Relaxed point defects in Sr4Bi6O19 (I23)

Each is one defect in a periodic cell, named by the atoms that it adds and removes. Nearby atoms may have rearranged, and its site needn't be the most stable one. Unless it was free, the lattice is the bulk crystal's, which may come from another functional.

O in place of one Sr atom (Bi12O39Sr7, charge +1, atomic moments summing to 0.9 μB), loosely relaxed in r2SCAN:
58
Lattice="0 0 -9.718 0 9.718 0 9.718 0 0" pbc="T T T"
Bi 1.603 4.74 -9.713
O 6.235 9.707 -9.665
O 6.958 3.18 -9.508
O 2.782 6.501 -9.533
O 0.107 9.497 -8.756
O 4.865 4.848 -8.325
Bi 4.737 0.01 -8.098
O 4.687 2.1 -7.977
O 5.119 7.609 -8
Sr 7.808 7.956 -7.94
O 0.642 0.371 -7.754
O 1.74 4.711 -7.615
O 7.97 5.232 -7.644
O 6.495 0.179 -6.919
O 3.152 9.245 -6.835
O 9.25 2.889 -6.597
O 0.249 7.041 -6.615
O 9.607 0.071 -6.518
Bi 0 4.925 -6.505
Sr 6.259 3.472 -6.322
Sr 3.47 6.288 -6.307
O 7.669 8.048 -5.184
O 2.093 1.743 -5.06
Bi 0.021 1.761 -4.948
O 1.376 4.884 -4.869
O 4.863 4.869 -4.886
O 8.352 5.076 -4.856
Bi 3.258 0.003 -4.814
Bi 6.453 0.04 -4.832
O 4.837 1.434 -4.822
Bi 0.011 8.008 -4.8
O 4.895 8.325 -4.721
O 7.628 1.773 -4.621
O 2.093 7.963 -4.517
O 9.699 0.058 -3.712
Sr 6.226 6.257 -3.473
Sr 3.486 3.477 -3.432
O 0.162 2.802 -3.153
Bi 0.001 4.905 -3.227
O 9.504 7.017 -3.012
O 3.139 0.194 -2.73
O 6.673 9.534 -2.744
O 7.938 4.633 -2.143
O 1.741 5.153 -2.108
O 4.609 7.59 -1.778
Sr 7.959 1.852 -1.731
O 5.194 2.068 -1.74
Sr 1.803 7.953 -1.586
Bi 4.908 9.685 -1.603
O 4.953 4.851 -1.42
O 2.824 3.132 -0.454
O 6.958 6.642 -0.245
O 9.648 3.469 -0.141
Bi 4.854 3.234 -0.004
Bi 8.113 4.915 -0.035
O 0.048 6.241 -0.019
Bi 4.864 6.449 -0.02
O 3.464 9.574 -0.048

O in place of one Sr atom (Bi12O39Sr7, charge -1, atomic moments summing to 0.8 μB), loosely relaxed in r2SCAN:
58
Lattice="0 0 -9.718 0 9.718 0 9.718 0 0" pbc="T T T"
Bi 4.927 3.265 -9.692
Bi 1.67 4.793 -9.688
Bi 8.153 4.933 -9.711
O 0.097 6.256 -9.663
Bi 4.914 6.502 -9.687
O 6.273 0.067 -9.617
O 0.125 9.69 -9.6
O 7.024 3.174 -9.501
O 2.824 6.569 -9.534
O 4.913 4.879 -8.288
Bi 4.795 0.044 -8.052
Sr 8.138 8.276 -8.096
O 5.15 7.653 -7.953
O 4.754 2.142 -7.935
O 1.781 4.746 -7.588
O 8.006 5.183 -7.611
O 6.563 0.201 -6.887
O 3.19 9.317 -6.825
O 9.302 2.891 -6.532
Bi 0.029 4.929 -6.457
O 0.229 7.026 -6.544
O 9.604 0.003 -6.211
Sr 6.333 3.5 -6.227
Sr 3.492 6.332 -6.22
O 2.135 1.786 -4.971
O 7.623 7.991 -5.005
Bi 0.035 1.668 -4.926
Bi 3.26 0.035 -4.79
Bi 6.503 0.04 -4.797
O 4.877 1.436 -4.809
O 1.434 4.908 -4.847
O 4.905 4.904 -4.816
O 8.348 5.016 -4.826
Bi 0.008 8.158 -4.786
O 4.896 8.36 -4.693
O 7.643 1.778 -4.56
O 2.108 8.015 -4.519
O 0.048 0.102 -3.45
Sr 3.5 3.492 -3.388
Sr 6.302 6.3 -3.418
O 0.189 2.826 -3.153
Bi 0.033 4.918 -3.226
O 9.559 7.015 -3.048
O 3.187 0.238 -2.695
O 6.688 9.568 -2.695
O 7.988 4.703 -2.095
O 1.769 5.144 -2.079
O 5.202 2.11 -1.714
O 4.718 7.631 -1.734
Bi 4.941 0.011 -1.56
Sr 8.215 1.659 -1.592
Sr 1.633 8.186 -1.487
O 5.013 4.897 -1.372
O 9.05 8.91 -0.681
O 2.893 3.183 -0.41
O 7.013 6.672 -0.159
O 0.001 3.502 -0.119
O 3.512 9.616 0

O in place of one Bi atom (Bi11O39Sr8, charge +1), loosely relaxed in r2SCAN:
58
Lattice="0 0 -9.718 0 9.718 0 9.718 0 0" pbc="T T T"
Bi 5.084 3.169 -9.683
O 6.166 9.717 -9.698
O 9.573 6.425 -9.639
O 3.381 9.602 -9.601
Bi 4.744 6.365 -9.547
O 2.543 6.322 -8.627
Sr 1.36 1.058 -8.356
Sr 8.184 8.273 -8.441
O 5.081 4.73 -8.23
O 2.151 5.137 -8.076
O 4.59 2.088 -8.005
Bi 4.815 9.682 -8.036
O 5.08 7.577 -7.881
O 8.013 4.881 -7.743
O 6.553 0.211 -6.94
O 3.11 9.51 -6.867
O 0.188 2.858 -6.794
Bi 0.101 4.985 -6.696
O 0.073 7.09 -6.729
O 9.702 0.095 -6.356
Sr 6.295 3.609 -6.099
Sr 3.569 6.419 -6
O 1.511 5.01 -5.114
Bi 0.031 1.732 -4.986
O 2.143 1.798 -4.973
O 8.475 4.828 -5.032
O 7.565 8.038 -5.049
Bi 9.67 8.196 -4.938
Bi 3.207 0.043 -4.77
Bi 6.454 0.065 -4.829
O 4.847 1.441 -4.768
O 7.632 1.822 -4.76
O 4.825 8.373 -4.777
O 4.951 4.976 -4.665
O 2.034 8.021 -4.69
O 9.641 0.105 -3.593
Sr 3.426 3.56 -3.367
Bi 0.101 4.94 -3.39
Sr 6.339 6.428 -3.268
O 0.231 2.836 -3.226
O 9.431 7.02 -3.23
O 3.006 0.073 -2.674
O 6.497 9.467 -2.711
O 1.76 5.18 -2.256
O 8.063 4.752 -2.219
O 4.798 2.038 -1.668
Sr 8.416 1.251 -1.601
O 4.33 7.513 -1.543
Bi 4.733 9.63 -1.545
Sr 1.339 7.868 -1.367
O 4.585 4.754 -1.237
O 2.385 2.883 -0.268
O 6.759 6.527 -0.339
O 1.492 3.871 -0.226
O 7.165 3.118 -0.102
O 0.229 3.304 -0.084
Bi 8.193 4.994 -0.145
O 9.666 9.566 -0.116

O in place of one Bi atom (Bi11O39Sr8, charge +3), loosely relaxed in r2SCAN:
58
Lattice="0 0 -9.718 0 9.718 0 9.718 0 0" pbc="T T T"
Bi 4.938 3.196 -9.686
O 0.213 6.316 -9.657
Bi 4.841 6.408 -9.674
O 3.411 9.649 -9.667
O 6.2 9.707 -9.7
O 7.037 3.074 -9.574
O 0.194 3.245 -9.634
O 2.345 6.726 -9.045
O 1.337 5.841 -8.923
O 4.739 4.805 -8.29
Sr 8.141 8.324 -8.259
Sr 1.356 1.008 -8.208
Bi 4.812 9.691 -8.074
O 4.558 2.096 -7.986
O 5.045 7.569 -7.965
O 7.995 5.05 -7.686
O 6.542 0.22 -6.944
O 3.129 9.415 -6.894
O 9.664 2.837 -6.696
O 0.121 6.985 -6.66
Bi 9.66 4.915 -6.425
O 9.666 0.037 -6.283
Sr 6.21 3.403 -6.173
Sr 3.594 6.418 -6.049
O 2.115 1.755 -5.101
O 1.535 4.932 -5.09
O 7.6 7.994 -5.086
Bi 0.022 1.672 -4.884
Bi 9.692 8.146 -4.875
Bi 3.228 0.022 -4.809
Bi 6.47 0.018 -4.832
O 4.86 1.414 -4.821
O 8.432 4.836 -4.775
O 4.986 4.913 -4.79
O 4.848 8.345 -4.791
O 7.636 1.772 -4.68
O 2.055 8.003 -4.631
O 9.688 0.048 -3.5
Sr 3.507 3.511 -3.473
Sr 6.434 6.296 -3.407
O 0.303 2.811 -3.151
Bi 0.248 4.922 -3.23
O 9.458 6.977 -3.151
O 3.072 0.16 -2.718
O 6.544 9.482 -2.725
O 1.991 5.229 -2.291
O 8.201 4.659 -2.053
O 4.89 2.077 -1.692
O 4.471 7.544 -1.648
Sr 1.464 8.177 -1.553
Bi 4.796 9.669 -1.58
Sr 8.344 1.229 -1.531
O 4.783 4.788 -1.336
O 1.438 3.753 -0.315
O 6.948 6.52 -0.222
O 2.383 2.864 -0.03
Bi 8.149 4.827 -0.029
O 9.66 9.522 -0.05

O in place of one Bi atom (Bi11O39Sr8, charge -1), loosely relaxed in r2SCAN:
58
Lattice="0 0 -9.718 0 9.718 0 9.718 0 0" pbc="T T T"
O 3.441 0.001 -9.68
Bi 4.749 6.517 -9.658
O 9.698 9.606 -9.668
O 9.548 6.435 -9.577
O 2.859 6.764 -9.091
O 5.047 4.822 -8.315
Sr 8.211 8.248 -8.296
Sr 1.361 1.2 -8.217
Bi 4.887 0.016 -8.106
O 4.64 2.145 -8.073
O 5.343 7.704 -7.951
O 7.98 4.895 -7.685
O 1.811 4.532 -7.606
O 3.158 9.55 -6.952
O 6.594 0.368 -6.944
O 9.503 2.708 -6.653
Bi 0.072 4.828 -6.595
O 0.097 6.953 -6.626
Sr 3.381 6.267 -6.44
O 9.689 9.712 -6.273
Sr 6.293 3.519 -6.228
O 2.072 1.737 -5.074
O 7.583 8.016 -5.033
Bi 6.449 0.056 -4.859
Bi 9.686 1.64 -4.883
O 8.419 4.832 -4.931
O 1.473 4.852 -4.916
O 4.88 4.927 -4.877
Bi 9.701 8.094 -4.878
Bi 3.219 0.003 -4.846
O 4.812 1.438 -4.819
O 2.089 7.965 -4.815
O 4.857 8.361 -4.85
O 7.585 1.797 -4.648
O 9.64 0.017 -3.515
Sr 3.406 3.564 -3.526
Sr 6.209 6.348 -3.425
Bi 0.077 4.871 -3.288
O 0.173 2.753 -3.127
O 9.572 6.978 -3.134
O 3.01 0.124 -2.759
O 6.535 9.589 -2.756
O 8.028 4.76 -2.16
O 1.726 5.039 -2.087
O 4.579 7.629 -1.757
O 4.763 2.134 -1.739
Bi 4.759 -0.001 -1.634
Sr 8.403 1.194 -1.477
O 4.712 4.858 -1.383
Sr 1.433 7.835 -1.11
O 6.805 6.589 -0.322
O 2.409 2.984 -0.183
O 6.218 0.141 -0.064
O 7.133 3.141 -0.07
O 1.504 3.959 -0.109
Bi 8.161 5.011 -0.077
O 0.245 3.35 -0.046
Bi 5.033 3.293 -0.04

O in place of one Bi atom (Bi11O39Sr8, charge -3), loosely relaxed in r2SCAN:
58
Lattice="0 0 -9.718 0 9.718 0 9.718 0 0" pbc="T T T"
Bi 8.307 4.862 -9.665
Bi 4.841 6.55 -9.679
O 9.687 0.008 -9.572
O 9.573 6.465 -9.623
O 6.869 3.202 -9.544
O 2.955 6.97 -9.136
Sr 1.308 1.764 -8.407
O 4.818 4.86 -8.333
Sr 8.257 8.214 -8.264
Bi 4.833 0.061 -8.135
O 4.525 2.156 -8.073
O 5.354 7.767 -7.923
O 8.023 4.961 -7.553
O 1.803 4.436 -7.464
O 3.087 9.585 -6.989
O 6.568 0.414 -6.945
Sr 3.383 6.209 -6.59
O 9.434 2.683 -6.54
Sr 6.304 3.422 -6.463
Bi 0.103 4.786 -6.465
O 0.169 6.911 -6.54
O 9.633 9.653 -6.17
O 2.05 1.708 -5.007
O 4.913 4.839 -5.005
O 7.598 7.952 -4.977
Bi 6.465 0.023 -4.872
O 4.876 8.334 -4.876
Bi 3.21 9.677 -4.888
O 4.796 1.389 -4.848
Bi 9.667 1.57 -4.808
O 8.432 4.878 -4.819
O 2.125 7.909 -4.827
Bi 0.008 8.032 -4.79
O 7.564 1.781 -4.65
O 1.451 4.75 -4.69
Sr 3.51 3.442 -3.661
Sr 6.195 6.225 -3.496
O 9.673 9.667 -3.421
Bi 0.018 4.784 -3.134
O 0.103 2.667 -3.029
O 0.02 6.921 -3.019
O 3.041 0.077 -2.793
O 6.595 9.6 -2.778
O 7.946 4.776 -2.085
O 1.953 4.934 -1.97
O 4.966 2.13 -1.868
O 4.741 7.661 -1.786
Bi 4.813 0.032 -1.675
O 4.811 4.957 -1.474
Sr 8.285 1.391 -1.249
Sr 1.373 8.08 -0.981
O 2.626 3.184 -0.584
O 2.064 4.495 -0.614
O 3.443 0.144 -0.05
O 6.22 0.106 -0.053
O 9.496 3.2 -0.054
Bi 4.829 3.333 -0.114
O 6.91 6.512 -0.111

O in place of one Bi atom (Bi11O39Sr8, charge -5), loosely relaxed in r2SCAN:
58
Lattice="0 0 -9.718 0 9.718 0 9.718 0 0" pbc="T T T"
O 9.66 9.457 -9.698
O 3.552 0.331 -9.598
O 9.528 3.045 -9.619
Bi 4.56 3.318 -9.642
O 9.509 6.272 -9.647
Bi 4.778 6.562 -9.629
O 2.915 7.059 -9.067
Sr 8.173 8.08 -8.361
Sr 1.346 1.095 -8.304
O 4.961 5.02 -8.177
Bi 5 0.138 -8.031
O 5.437 7.8 -7.97
O 4.849 2.155 -7.683
O 1.911 4.671 -7.673
O 8.014 4.923 -7.642
O 6.794 0.222 -6.903
O 3.21 9.47 -6.91
O 9.631 2.665 -6.709
Bi 0.194 4.803 -6.666
O 0.1 6.966 -6.638
Sr 3.433 6.307 -6.473
O 0.054 0.002 -6.257
Sr 6.325 3.635 -6.234
O 2.139 1.738 -5.005
O 8.532 4.761 -4.972
O 7.588 7.964 -5.009
Bi 0.016 1.681 -4.88
O 1.511 4.821 -4.946
Bi 9.699 8.097 -4.892
Bi 6.523 0.049 -4.829
O 4.865 1.369 -4.827
O 4.936 4.994 -4.808
O 2.082 7.932 -4.777
O 4.898 8.341 -4.794
Bi 3.24 9.692 -4.809
O 7.618 1.842 -4.682
O 9.598 0.032 -3.53
Sr 3.424 3.71 -3.42
Bi 0.156 4.896 -3.285
Sr 6.224 6.387 -3.258
O 9.429 6.995 -3.156
O 0.255 2.761 -3.112
O 2.999 0.021 -2.73
O 6.614 9.57 -2.739
O 1.852 5.357 -2.279
O 8.068 4.695 -2.196
O 4.859 2.177 -1.927
O 4.658 7.783 -1.675
Bi 4.797 0.155 -1.613
Sr 8.38 1.233 -1.387
O 4.673 5.042 -1.401
Sr 1.399 7.666 -1.162
O 0.987 3.515 -0.686
O 2.024 2.6 -0.501
O 6.845 6.56 -0.331
Bi 8.086 4.835 -0.066
O 6.298 0.179 -0.046
O 6.795 3.22 -0.025

O in place of one Bi atom (Bi11O39Sr8, charge +2, atomic moments summing to 0.9 μB), loosely relaxed in r2SCAN:
58
Lattice="0 0 -9.718 0 9.718 0 9.718 0 0" pbc="T T T"
Bi 4.984 3.166 -9.691
O 3.409 9.578 -9.658
O 6.193 9.71 -9.697
O 0.117 3.132 -9.637
O 7.069 3.057 -9.622
O 0.25 6.242 -9.568
Bi 4.747 6.369 -9.639
O 1.397 5.692 -8.83
O 2.412 6.658 -8.846
O 4.79 4.742 -8.263
Sr 8.141 8.283 -8.307
Sr 1.335 0.966 -8.25
Bi 4.808 9.664 -8.062
O 4.533 2.064 -8.012
O 5.063 7.552 -7.949
O 8.004 5.016 -7.687
O 6.536 0.226 -6.948
O 3.125 9.421 -6.874
O 0.038 2.872 -6.716
O 0.09 7.047 -6.654
Bi 9.712 4.959 -6.485
O 9.667 0.087 -6.284
Sr 6.199 3.476 -6.171
Sr 3.584 6.459 -6.035
O 2.13 1.777 -5.069
O 1.567 4.989 -5.127
O 7.583 8.041 -5.076
Bi 0.027 1.735 -4.9
Bi 9.675 8.203 -4.873
Bi 3.227 0.049 -4.788
Bi 6.463 0.068 -4.834
O 4.855 1.456 -4.81
O 8.473 4.875 -4.821
O 4.989 4.951 -4.766
O 4.844 8.38 -4.778
O 7.634 1.827 -4.727
O 2.035 8.035 -4.63
O 9.669 0.113 -3.509
Sr 3.493 3.578 -3.441
Sr 6.439 6.335 -3.377
Bi 0.26 4.987 -3.262
O 0.336 2.873 -3.177
O 9.412 7.035 -3.156
O 3.059 0.119 -2.694
O 6.555 9.516 -2.728
O 1.993 5.377 -2.352
O 8.219 4.708 -2.073
O 4.846 2.053 -1.692
O 4.528 7.521 -1.653
Bi 4.798 9.645 -1.581
Sr 8.397 1.203 -1.484
Sr 1.467 8.08 -1.475
O 4.72 4.755 -1.318
O 1.344 3.596 -0.474
O 2.316 2.744 -0.177
O 6.892 6.463 -0.207
O 9.652 9.471 -0.05
Bi 8.179 4.829 -0.038

O in place of one Bi atom (Bi11O39Sr8, charge -2, atomic moments summing to 0.9 μB), loosely relaxed in r2SCAN:
58
Lattice="0 0 -9.718 0 9.718 0 9.718 0 0" pbc="T T T"
O 9.534 3.226 -9.712
Bi 8.282 4.92 -9.667
Bi 4.823 6.549 -9.68
O 9.681 0.061 -9.577
O 6.922 3.208 -9.562
O 9.578 6.489 -9.614
O 2.912 6.861 -9.169
Sr 1.421 1.799 -8.307
O 4.857 4.847 -8.337
Sr 8.24 8.213 -8.227
Bi 4.838 0.05 -8.139
O 4.501 2.151 -8.115
O 5.31 7.75 -7.924
O 8.016 4.986 -7.561
O 1.794 4.407 -7.478
O 3.097 9.616 -6.989
O 6.564 0.399 -6.948
Sr 3.375 6.178 -6.568
O 9.422 2.694 -6.534
Bi 0.101 4.796 -6.479
O 0.183 6.917 -6.54
Sr 6.308 3.432 -6.432
O 9.636 9.661 -6.182
O 2.047 1.718 -5.034
O 4.897 4.832 -4.997
O 7.61 7.956 -4.985
Bi 6.474 0.021 -4.869
O 4.806 1.394 -4.851
O 4.878 8.34 -4.877
Bi 3.211 9.687 -4.886
Bi 9.67 1.569 -4.81
O 8.414 4.894 -4.84
O 2.129 7.923 -4.822
Bi 0.016 8.047 -4.792
O 1.458 4.766 -4.705
O 7.57 1.776 -4.63
Sr 3.51 3.423 -3.642
Sr 6.174 6.233 -3.512
O 9.677 9.676 -3.409
Bi 0.01 4.804 -3.184
O 0.113 2.694 -3.038
O 0.05 6.923 -3.019
O 3.047 0.116 -2.794
O 6.587 9.588 -2.773
O 7.983 4.767 -2.077
O 1.917 4.881 -1.95
O 4.974 2.125 -1.837
O 4.707 7.649 -1.791
Bi 4.81 0.016 -1.669
O 4.808 4.945 -1.47
Sr 8.26 1.418 -1.316
Sr 1.414 8.086 -0.982
O 2.626 3.15 -0.592
O 1.965 4.407 -0.613
Bi 4.867 3.339 -0.115
O 6.892 6.547 -0.129
O 3.435 0.059 -0.047
O 6.223 0.119 -0.05

O in place of one Bi atom (Bi11O39Sr8, charge -4, atomic moments summing to 0.9 μB), loosely relaxed in r2SCAN:
58
Lattice="0 0 -9.718 0 9.718 0 9.718 0 0" pbc="T T T"
O 9.522 6.283 -9.655
O 9.675 9.507 -9.681
O 3.535 0.328 -9.609
O 9.558 3.045 -9.608
Bi 4.649 3.345 -9.648
Bi 4.755 6.592 -9.64
O 2.872 7.008 -9.084
Sr 8.195 8.125 -8.333
Sr 1.351 1.092 -8.223
O 4.993 5.028 -8.206
Bi 4.981 0.154 -8.035
O 5.399 7.822 -7.978
O 4.842 2.173 -7.691
O 1.887 4.547 -7.698
O 8.023 4.912 -7.65
O 6.777 0.237 -6.902
O 3.201 9.487 -6.915
O 9.58 2.657 -6.662
Bi 0.192 4.79 -6.662
O 0.133 6.949 -6.645
Sr 3.415 6.249 -6.476
O 0.028 9.701 -6.251
Sr 6.344 3.609 -6.22
O 2.118 1.722 -5.045
O 1.515 4.837 -4.961
O 8.531 4.79 -4.959
O 7.599 7.964 -5.024
Bi 0.01 1.65 -4.86
Bi 9.709 8.07 -4.89
Bi 6.505 0.031 -4.833
O 4.864 1.371 -4.814
O 4.944 4.992 -4.826
O 2.094 7.928 -4.771
O 4.893 8.33 -4.807
Bi 3.249 9.687 -4.817
O 7.625 1.808 -4.629
O 9.635 0.01 -3.519
Sr 3.456 3.687 -3.462
Bi 0.158 4.898 -3.287
Sr 6.222 6.39 -3.284
O 0.262 2.757 -3.111
O 9.446 6.989 -3.145
O 2.991 0.073 -2.74
O 6.601 9.542 -2.744
O 1.861 5.284 -2.257
O 8.078 4.676 -2.177
O 4.897 2.187 -1.928
O 4.613 7.797 -1.687
Bi 4.793 0.162 -1.621
Sr 8.339 1.21 -1.41
O 4.721 5.048 -1.403
Sr 1.403 7.714 -1.182
O 1.972 2.643 -0.565
O 0.988 3.526 -0.598
O 6.832 6.621 -0.323
Bi 8.048 4.92 -0.069
O 6.282 0.209 -0.045
O 6.837 3.228 -0.015

Sr in place of one O atom (Bi12O37Sr9, charge +2), loosely relaxed in r2SCAN:
58
Lattice="0 0 -9.718 0 9.718 0 9.718 0 0" pbc="T T T"
Bi 1.636 4.759 -9.706
O 2.706 2.99 -9.578
O 6.938 3.018 -9.617
O 0.028 3.342 -9.64
O 4.884 4.814 -8.418
Sr 7.953 8.027 -8.212
O 5.065 7.586 -8.14
Bi 4.749 9.7 -8.139
Sr 1.119 1.383 -8.029
O 4.786 2.072 -7.98
O 8.036 5.293 -7.812
O 1.759 5.041 -7.641
O 6.521 0.056 -7.044
O 3.004 9.633 -6.974
O 9.492 3.03 -6.644
O 0.01 7.198 -6.562
Sr 6.393 3.616 -6.465
Bi 0.006 5.092 -6.523
Sr 3.543 6.449 -6.299
O 0.025 0.375 -6.023
O 5.065 5.069 -5.057
O 7.607 8.145 -5.04
Bi 3.135 0.095 -4.856
Bi 6.374 0.133 -4.939
O 4.736 1.48 -4.892
O 1.454 5.001 -4.89
O 8.362 5.031 -4.875
O 4.778 8.432 -4.938
O 7.41 1.892 -4.806
O 2.004 8.054 -4.772
Bi 9.667 8.391 -4.781
Bi 9.557 2.032 -4.694
O 2.071 1.834 -4.433
Sr 3.799 3.649 -3.719
Sr 6.416 6.396 -3.583
O 9.627 0.192 -3.258
Bi 0.085 5.059 -3.296
O 9.527 7.076 -3.061
O 6.507 9.593 -2.833
O 3.02 9.546 -2.731
O 8.17 4.305 -2.22
O 1.674 4.272 -2.142
O 4.785 7.482 -1.872
O 4.544 1.971 -1.755
Sr 1.721 1.646 -1.723
Bi 4.797 9.561 -1.671
O 4.826 4.691 -1.48
Sr 8.033 1.156 -1.291
Sr 1.289 8.138 -1.263
O 0.048 6.09 -0.375
O 6.99 6.456 -0.44
O 2.789 6.468 -0.152
O 0.132 0.169 -0.131
Bi 8.127 4.721 -0.134
Bi 4.891 6.359 -0.138
O 3.38 9.627 -0.055
O 6.168 9.69 -0.061
Bi 4.828 3.144 -0.032

Sr in place of one O atom (Bi12O37Sr9, charge +4), loosely relaxed in r2SCAN:
58
Lattice="0 0 -9.718 0 9.718 0 9.718 0 0" pbc="T T T"
Bi 4.822 3.318 -9.708
Bi 1.599 4.919 -9.703
Bi 4.873 6.507 -9.699
Bi 8.11 4.872 -9.643
O 6.918 3.174 -9.484
O 2.779 6.639 -9.5
O 4.856 4.906 -8.303
Bi 4.919 0.017 -8.125
O 4.598 2.103 -7.998
Sr 1.821 1.823 -7.896
O 5.144 7.635 -7.944
O 1.717 4.6 -7.617
O 7.981 5.123 -7.554
Sr 7.777 7.742 -7.569
O 3.177 9.525 -6.969
O 6.637 0.216 -6.938
O 9.522 2.75 -6.542
O 0.238 6.918 -6.541
Bi 0.01 4.821 -6.401
Sr 6.222 3.386 -6.316
Sr 3.403 6.224 -6.334
O 9.708 -0.001 -6.201
O 2.102 1.721 -5.119
O 7.661 7.966 -4.976
Bi 3.311 0.009 -4.898
O 4.906 1.412 -4.863
O 4.779 4.781 -4.938
Bi 6.513 0.019 -4.845
Bi 0.016 1.594 -4.8
O 1.416 4.855 -4.813
O 8.324 4.9 -4.795
Bi 0.076 8.117 -4.846
O 4.923 8.327 -4.82
O 7.635 1.776 -4.574
O 2.165 7.979 -4.594
Sr 6.11 6.113 -3.605
Sr 3.386 3.403 -3.495
O 9.663 9.675 -3.369
Bi 0.021 4.873 -3.211
O 0.222 2.78 -3.083
O 9.62 6.99 -3.068
O 3.178 0.235 -2.801
O 6.65 9.619 -2.729
O 7.97 4.742 -2.058
O 1.776 5.145 -2.084
Sr 2.147 7.778 -1.974
Sr 7.746 2.148 -1.942
O 5.126 2.165 -1.738
O 4.74 7.661 -1.749
Bi 4.873 0.077 -1.602
Sr 8.252 8.252 -1.467
O 4.899 4.924 -1.395
O 2.75 3.175 -0.193
O 9.674 6.344 -0.054
O 6.989 6.651 -0.099
O 0 3.523 -0.011
O 3.519 9.712 -0.001
O 6.348 9.663 -0.044

Sr in place of one O atom (Bi12O37Sr9, charge -2), loosely relaxed in r2SCAN:
58
Lattice="0 0 -9.718 0 9.718 0 9.718 0 0" pbc="T T T"
Bi 4.911 3.259 -9.687
Bi 8.255 4.924 -9.667
O 7.025 3.254 -9.595
O 0.114 3.529 -9.569
O 0.504 9.407 -9.373
Sr 8.153 8.443 -8.528
O 4.624 4.962 -8.397
Sr 1.237 1.669 -8.28
Bi 5.008 0.202 -8.126
O 4.723 7.621 -7.978
Sr 1.76 7.904 -7.947
O 5.049 2.376 -7.818
O 7.952 4.967 -7.579
O 1.764 5.217 -7.532
O 2.942 0.145 -7.049
O 6.723 0.115 -6.88
O 9.481 7.044 -6.692
O 9.445 2.81 -6.572
Bi 0.007 4.923 -6.494
O 9.664 0.026 -6.251
Sr 6.506 3.364 -6.142
Sr 3.795 6.04 -6.077
O 1.967 7.895 -5.156
Bi 3.112 0.02 -4.986
O 2.035 1.872 -4.993
O 4.723 8.309 -5.046
O 4.799 1.384 -4.939
O 1.399 4.875 -4.911
O 7.497 7.911 -4.853
Bi 9.577 8.077 -4.895
Bi 9.69 1.622 -4.845
O 8.361 4.863 -4.828
Bi 6.35 9.665 -4.839
O 5.083 4.696 -4.705
O 7.6 1.682 -4.557
O 0.005 9.661 -3.5
Sr 3.621 3.302 -3.372
Bi 0.084 4.805 -3.253
Sr 6.439 6.126 -3.305
O 9.556 6.915 -3.152
O 0.066 2.697 -3.078
O 3.03 0.041 -2.928
O 6.479 9.61 -2.793
O 1.852 4.859 -2.266
O 8.078 4.623 -2.054
O 5.061 7.535 -1.862
O 5.273 2.187 -1.779
Sr 7.787 1.755 -1.737
Sr 1.248 8.347 -1.668
Bi 4.793 9.694 -1.527
O 4.765 4.853 -1.384
O 2.797 7.085 -0.245
O 6.581 0.108 -0.064
O 2.926 2.656 -0.104
Bi 1.909 4.843 -0.071
Bi 4.831 6.562 -0.059
O 6.976 6.575 -0.082
O 0.096 6.322 -0.037

Sr in place of one O atom (Bi12O37Sr9, charge -4), loosely relaxed in r2SCAN:
58
Lattice="0 0 -9.718 0 9.718 0 9.718 0 0" pbc="T T T"
Bi 4.814 3.258 -9.658
Bi 1.541 4.895 -9.682
O 0.009 3.447 -9.647
Bi 7.922 4.789 -9.61
O 2.771 6.593 -9.466
O 6.803 2.807 -9.257
O 4.916 4.916 -8.32
Bi 4.928 0.068 -8.218
O 4.317 2.278 -7.862
O 5.126 7.527 -7.875
Sr 1.814 1.859 -7.815
O 1.79 4.515 -7.588
Sr 7.692 7.684 -7.579
O 7.846 5.113 -7.378
O 6.861 0.304 -6.89
O 0.326 6.896 -6.881
O 3.032 9.482 -6.936
O 9.496 2.826 -6.493
Bi 9.712 4.903 -6.446
Sr 6.197 3.308 -6.349
Sr 3.412 6.268 -6.33
O 0.108 0.101 -6.185
O 2.132 1.897 -5.217
O 7.527 7.807 -5.136
Bi 3.268 0.023 -4.914
O 4.95 1.4 -4.855
O 4.79 4.781 -4.905
Bi 0.112 8.008 -4.87
Bi 6.613 9.698 -4.889
O 1.386 4.975 -4.807
O 8.376 5.032 -4.78
O 4.935 8.391 -4.809
Bi 0.06 1.61 -4.745
O 7.669 1.878 -4.521
O 2.353 7.86 -4.524
Sr 6.172 6.158 -3.575
Sr 3.367 3.344 -3.428
O 0.004 0.043 -3.312
Bi 9.707 4.932 -3.148
O 0.319 2.839 -3.044
O 2.858 0.452 -2.944
O 6.981 9.48 -2.874
O 9.568 6.97 -2.768
O 7.891 4.562 -2.188
O 1.827 5.136 -2.077
Sr 2.161 7.872 -1.963
Sr 7.676 2.051 -1.885
O 4.616 7.463 -1.871
Bi 4.879 0.049 -1.801
O 5.118 2.301 -1.798
O 4.991 4.889 -1.322
Sr 8.349 8.39 -1.319
O 6.578 0.02 -0.255
O 2.731 3.169 -0.273
O 6.949 6.89 -0.189
O 3.403 9.559 -0.162
O 9.679 6.291 -0.005
Bi 4.887 6.551 -0.003
